Relaxed surfaces of LuCuSe2 (P3m1)

Miller indices refer to the conventional cell with roughly a = 4.0 Å, c = 6.3 Å. A slab's termination, or an adsorbate's site, needn't be the most stable one. Unless it was free, the lattice is the bulk crystal's, which may come from another functional.

A (01-12) slab (7 Cu, 7 Lu and 14 Se atoms), relaxed in r2SCAN with the first 12 atoms held:
28
Lattice="4.0172 0 0 0 9.4284 0 0 0 30.1102" pbc="T T F"
Se 2.009 6.989 12.315
Lu 0 5.135 12.625
Cu 0 1.759 12.88
Se 2.009 3.129 13.099
Se 0 0.128 14.663
Lu 2.009 7.702 14.973
Cu 2.009 4.326 15.228
Se 0 5.697 15.447
Se 2.009 2.696 17.011
Lu 0 0.841 17.32
Cu 0 6.893 17.575
Se 2.009 8.264 17.795
Se 2.009 1.865 7.594
Lu 0 0.103 8.142
Se 2.009 7.51 8.13
Cu 0 6.577 8.956
Se 0 4.445 9.956
Lu 2.009 2.592 10.226
Cu 2.009 8.411 10.377
Se 0 0.548 10.796
Se 0 5.222 19.277
Lu 2.009 3.355 19.669
Cu 2.009 9.296 20.048
Se 0 1.345 20.164
Lu 0 6.103 21.807
Cu 0 2.971 21.902
Se 2.009 7.866 21.962
Se 2.009 4.055 22.537

A (11-20) slab (7 Cu, 7 Lu and 14 Se atoms), relaxed in r2SCAN:
28
Lattice="6.3625 0 0 0 6.958 0 0 0 27.2916" pbc="T T F"
Se 1.405 4.802 7.418
Se 4.81 2.256 7.518
Lu 6.36 0.049 7.949
Cu 3.544 4.158 8.17
Cu 3.975 1.255 9.52
Lu 0.043 3.545 9.451
Se 4.629 5.8 9.635
Se 1.555 1.227 9.705
Se 4.712 2.338 11.618
Se 1.475 4.657 11.608
Lu 0.017 0.024 11.698
Cu 3.879 4.621 11.675
Se 1.531 1.191 13.646
Cu 3.957 1.216 13.646
Lu 0.02 3.499 13.646
Se 4.663 5.822 13.646
Lu 0.017 0.024 15.593
Cu 3.879 4.621 15.617
Se 4.712 2.338 15.673
Se 1.475 4.657 15.684
Se 1.555 1.227 17.587
Se 4.629 5.8 17.657
Cu 3.975 1.255 17.772
Lu 0.043 3.545 17.841
Cu 3.544 4.158 19.122
Lu 6.36 0.049 19.343
Se 4.81 2.256 19.773
Se 1.405 4.802 19.874

A (01-13) slab (7 Cu, 7 Lu and 14 Se atoms), relaxed in r2SCAN with the first 9 atoms held:
28
Lattice="4.0172 0 0 -2.0086 12.2234 0 0 0 27.664" pbc="T T F"
Lu 0 5.941 11.902
Cu 0 2.677 12.8
Se 2.009 4.064 12.753
Se 0 10.672 13.053
Lu 2.009 8.911 13.713
Cu 2.009 5.647 14.611
Se 0 7.035 14.563
Se 0 1.419 14.863
Lu 0 11.882 15.524
Se 2.009 1.754 7.582
Lu 0 0.149 8.485
Se 0 10.384 8.887
Se 0 4.814 9.445
Cu 2.009 9.613 9.85
Lu 2.009 3.074 9.966
Cu 0 11.767 10.879
Se 0 1.099 11
Se 2.009 7.731 11.27
Se 2.009 9.984 16.422
Cu 0 8.469 16.546
Se 2.009 4.383 16.632
Lu 0 2.665 17.315
Cu 2.009 11.846 17.838
Se 2.009 0.735 18.388
Se 0 7.535 18.757
Lu 2.009 5.783 18.93
Cu 2.009 2.759 19.61
Se 0 3.907 20.044

A (01-11) slab (5 Cu, 5 Lu and 10 Se atoms), relaxed in r2SCAN with the first 4 atoms held:
20
Lattice="4.0172 0 0 -2.0086 7.2515 0 0 0 28.609" pbc="T T F"
Cu 0 0.061 13.725
Se 2.009 1.287 14.376
Lu 0 3.338 14.577
Se 2.009 5.193 14.884
Se 0 5.373 8.01
Cu 2.009 4.209 8.625
Se 2.009 1.85 8.724
Lu 2.009 7.229 8.72
Cu 0 5.445 10.438
Se 2.009 6.767 11.343
Lu 2.009 1.623 11.597
Se 0 3.465 11.767
Cu 2.009 1.757 16.807
Se 0 2.946 17.397
Lu 2.009 4.954 17.715
Se 0 6.834 17.786
Cu 0 3.391 19.999
Se 2.009 4.734 20.459
Lu 0 6.853 20.488
Se 0 1.265 21.1
